Relaxed surfaces of Ni3Mo2CrO12 (P-1)

Miller indices refer to the conventional cell with roughly a = 5.0 Å, b = 11.2 Å, c = 7.9 Å, alpha = 87.7°, beta = 103.9°, gamma = 83.7°. A slab's termination, or an adsorbate's site, needn't be the most stable one. Unless it was free, the lattice is the bulk crystal's, which may come from another functional.

A (001) slab with CO added as an adsorbate (1 C, 2 Cr, 4 Mo, 6 Ni and 25 O atoms, net moment 2 μB), relaxed in r2SCAN+D4 with the first 24 atoms held:
38
Lattice="5.0251 0 0 -1.2319 11.1553 0 0 0 23.4042" pbc="T T F"
O 1.894 6.711 5.857
O -0.319 7.737 7.293
O 0.351 10.531 7.276
O 2.539 2.146 7.405
Mo 1.336 7.122 7.4
Ni 3.91 9.385 7.973
Ni 1.878 3.749 8.145
O 2.263 8.432 8.129
Mo 2.489 0.547 8.209
O 1.425 5.587 8.48
O 2.941 11.117 8.562
O 0.153 3.071 8.674
O 1.644 0.773 9.711
O 2.868 3.878 9.845
O -0.635 9.248 9.912
O 3.535 6.674 10.023
Cr 4.457 3.34 10.107
Ni 0 0 10.452
Ni 1.897 5.578 10.452
Cr -0.664 7.815 10.797
O 0.258 4.482 10.881
O 4.429 1.908 10.992
O 0.925 7.278 11.06
O 2.149 10.382 11.193
O 3.646 8.102 12.196
O 0.83 0.042 12.332
O 2.31 5.535 12.42
Mo 1.267 10.578 12.665
O 1.493 2.67 12.775
Ni -0.162 1.724 12.931
Ni 1.735 7.265 12.871
O 1.102 8.947 13.389
Mo 2.414 3.983 13.489
O 4.07 3.38 13.598
O 3.417 0.547 13.653
C 2.269 7.185 14.6
O 1.857 4.384 15.04
O 2.615 7.304 15.665

A (001) slab with CO added as an adsorbate (1 C, 2 Cr, 4 Mo, 6 Ni and 25 O atoms, net moment 2 μB), relaxed in r2SCAN+D4 with the first 24 atoms held:
38
Lattice="5.0251 0 0 -1.2319 11.1553 0 0 0 23.4042" pbc="T T F"
O 1.894 6.711 5.857
O -0.319 7.737 7.293
O 0.351 10.531 7.276
O 2.539 2.146 7.405
Mo 1.336 7.122 7.4
Ni 3.91 9.385 7.973
Ni 1.878 3.749 8.145
O 2.263 8.432 8.129
Mo 2.489 0.547 8.209
O 1.425 5.587 8.48
O 2.941 11.117 8.562
O 0.153 3.071 8.674
O 1.644 0.773 9.711
O 2.868 3.878 9.845
O -0.635 9.248 9.912
O 3.535 6.674 10.023
Cr 4.457 3.34 10.107
Ni 0 0 10.452
Ni 1.897 5.578 10.452
Cr -0.664 7.815 10.797
O 0.258 4.482 10.881
O 4.429 1.908 10.992
O 0.925 7.278 11.06
O 2.149 10.382 11.193
O 3.604 8.025 12.247
O 0.886 0.005 12.367
O 2.458 5.567 12.404
O 1.621 2.708 12.712
Mo 1.357 10.61 12.71
Ni -0.04 1.757 12.906
Ni 1.986 7.317 12.981
Mo 2.549 4.003 13.46
O 1.439 9.03 13.548
O 3.489 0.658 13.608
O 4.21 3.415 13.585
C 0.638 6.749 14.052
O -0.251 6.521 14.706
O 1.969 4.383 15.006

A (001) slab with CO added as an adsorbate (1 C, 2 Cr, 4 Mo, 6 Ni and 25 O atoms, net moment 2 μB), relaxed in r2SCAN+D4 with the first 24 atoms held:
38
Lattice="5.0251 0 0 -1.2319 11.1553 0 0 0 23.4042" pbc="T T F"
O 1.894 6.711 5.857
O -0.319 7.737 7.293
O 0.351 10.531 7.276
O 2.539 2.146 7.405
Mo 1.336 7.122 7.4
Ni 3.91 9.385 7.973
Ni 1.878 3.749 8.145
O 2.263 8.432 8.129
Mo 2.489 0.547 8.209
O 1.425 5.587 8.48
O 2.941 11.117 8.562
O 0.153 3.071 8.674
O 1.644 0.773 9.711
O 2.868 3.878 9.845
O -0.635 9.248 9.912
O 3.535 6.674 10.023
Cr 4.457 3.34 10.107
Ni 0 0 10.452
Ni 1.897 5.578 10.452
Cr -0.664 7.815 10.797
O 0.258 4.482 10.881
O 4.429 1.908 10.992
O 0.925 7.278 11.06
O 2.149 10.382 11.193
O -0.382 11.15 12.352
O 2.174 5.549 12.483
O 3.904 7.718 12.61
Mo 1.316 10.608 12.702
O 1.531 2.669 12.76
Ni -0.13 1.769 12.924
Ni 1.536 7.277 12.92
C -0.292 7.091 13.427
O 4.098 3.443 13.533
Mo 2.414 3.993 13.523
O 1.327 9.017 13.528
O 3.437 0.634 13.631
O -0.535 6.519 14.435
O 1.878 4.27 15.098

A (001) slab (2 Cr, 4 Mo, 6 Ni and 24 O atoms), relaxed in r2SCAN+D4 with the first 24 atoms held:
36
Lattice="5.0251 0 0 -1.2319 11.1553 0 0 0 23.4042" pbc="T T F"
O 1.894 6.711 5.857
O -0.319 7.737 7.293
O 0.351 10.531 7.276
O 2.539 2.146 7.405
Mo 1.336 7.122 7.4
Ni 3.91 9.385 7.973
Ni 1.878 3.749 8.145
O 2.263 8.432 8.129
Mo 2.489 0.547 8.209
O 1.425 5.587 8.48
O 2.941 11.117 8.562
O 0.153 3.071 8.674
O 1.644 0.773 9.711
O 2.868 3.878 9.845
O -0.635 9.248 9.912
O 3.535 6.674 10.023
Cr 4.457 3.34 10.107
Ni 0 0 10.452
Ni 1.897 5.578 10.452
Cr -0.664 7.815 10.797
O 0.258 4.482 10.881
O 4.429 1.908 10.992
O 0.925 7.278 11.06
O 2.149 10.382 11.193
O 3.64 8.085 12.23
O 0.853 0.037 12.342
O 2.367 5.568 12.424
Mo 1.306 10.609 12.696
O 1.537 2.718 12.767
Ni 1.916 7.406 12.759
Ni -0.113 1.77 12.93
Mo 2.462 4.03 13.498
O 1.257 9.009 13.499
O 3.445 0.624 13.628
O 4.119 3.42 13.604
O 1.903 4.431 15.044

A (001) slab (2 Cr, 4 Mo, 6 Ni and 24 O atoms), relaxed in HSE06+D4 with the first 24 atoms held:
36
Lattice="5.0251 0 0 -1.2319 11.1553 0 0 0 23.4042" pbc="T T F"
O 1.894 6.711 5.857
O -0.319 7.737 7.293
O 0.351 10.531 7.276
O 2.539 2.146 7.405
Mo 1.336 7.122 7.4
Ni 3.91 9.385 7.973
Ni 1.878 3.749 8.145
O 2.263 8.432 8.129
Mo 2.489 0.547 8.209
O 1.425 5.587 8.48
O 2.941 11.117 8.562
O 0.153 3.071 8.674
O 1.644 0.773 9.711
O 2.868 3.878 9.845
O -0.635 9.248 9.912
O 3.535 6.674 10.023
Cr 4.457 3.34 10.107
Ni 0 0 10.452
Ni 1.897 5.578 10.452
Cr -0.664 7.815 10.797
O 0.258 4.482 10.881
O 4.429 1.908 10.992
O 0.925 7.278 11.06
O 2.149 10.382 11.193
O 3.668 8.085 12.21
O 0.887 0.048 12.352
O 2.369 5.566 12.445
Mo 1.32 10.614 12.686
O 1.553 2.752 12.805
Ni 1.908 7.401 12.777
Ni -0.093 1.782 12.958
Mo 2.475 4.05 13.52
O 1.265 9.033 13.491
O 3.45 0.609 13.62
O 4.116 3.446 13.615
O 1.93 4.46 15.054

A (001) slab with CO added as an adsorbate (1 C, 2 Cr, 4 Mo, 6 Ni and 25 O atoms, net moment 2 μB), relaxed in HSE06+D4 with the first 24 atoms held:
38
Lattice="5.0251 0 0 -1.2319 11.1553 0 0 0 23.4042" pbc="T T F"
O 1.894 6.711 5.857
O -0.319 7.737 7.293
O 0.351 10.531 7.276
O 2.539 2.146 7.405
Mo 1.336 7.122 7.4
Ni 3.91 9.385 7.973
Ni 1.878 3.749 8.145
O 2.263 8.432 8.129
Mo 2.489 0.547 8.209
O 1.425 5.587 8.48
O 2.941 11.117 8.562
O 0.153 3.071 8.674
O 1.644 0.773 9.711
O 2.868 3.878 9.845
O -0.635 9.248 9.912
O 3.535 6.674 10.023
Cr 4.457 3.34 10.107
Ni 0 0 10.452
Ni 1.897 5.578 10.452
Cr -0.664 7.815 10.797
O 0.258 4.482 10.881
O 4.429 1.908 10.992
O 0.925 7.278 11.06
O 2.149 10.382 11.193
O 3.633 8.042 12.215
O 0.902 0.025 12.37
O 2.446 5.549 12.42
Mo 1.352 10.622 12.693
O 1.607 2.742 12.772
Ni -0.049 1.773 12.941
Ni 1.93 7.326 12.946
Mo 2.532 4.032 13.487
O 1.382 9.058 13.524
O 3.476 0.641 13.608
O 4.176 3.443 13.624
C 0.507 6.744 14.148
O -0.367 6.577 14.823
O 1.948 4.468 15.007

A (001) slab with CO added as an adsorbate (1 C, 2 Cr, 4 Mo, 6 Ni and 25 O atoms, net moment 2 μB), relaxed in HSE06+D4 with the first 24 atoms held:
38
Lattice="5.0251 0 0 -1.2319 11.1553 0 0 0 23.4042" pbc="T T F"
O 1.894 6.711 5.857
O -0.319 7.737 7.293
O 0.351 10.531 7.276
O 2.539 2.146 7.405
Mo 1.336 7.122 7.4
Ni 3.91 9.385 7.973
Ni 1.878 3.749 8.145
O 2.263 8.432 8.129
Mo 2.489 0.547 8.209
O 1.425 5.587 8.48
O 2.941 11.117 8.562
O 0.153 3.071 8.674
O 1.644 0.773 9.711
O 2.868 3.878 9.845
O -0.635 9.248 9.912
O 3.535 6.674 10.023
Cr 4.457 3.34 10.107
Ni 0 0 10.452
Ni 1.897 5.578 10.452
Cr -0.664 7.815 10.797
O 0.258 4.482 10.881
O 4.429 1.908 10.992
O 0.925 7.278 11.06
O 2.149 10.382 11.193
O 3.672 8.089 12.188
O 0.861 0.049 12.339
O 2.333 5.521 12.43
Mo 1.283 10.588 12.661
O 1.514 2.703 12.82
Ni 1.766 7.283 12.873
Ni -0.143 1.74 12.956
O 1.138 8.99 13.412
Mo 2.436 4.009 13.506
O 3.421 0.543 13.646
O 4.076 3.41 13.623
C 2.41 7.225 14.706
O 1.887 4.46 15.036
O 2.815 7.393 15.733
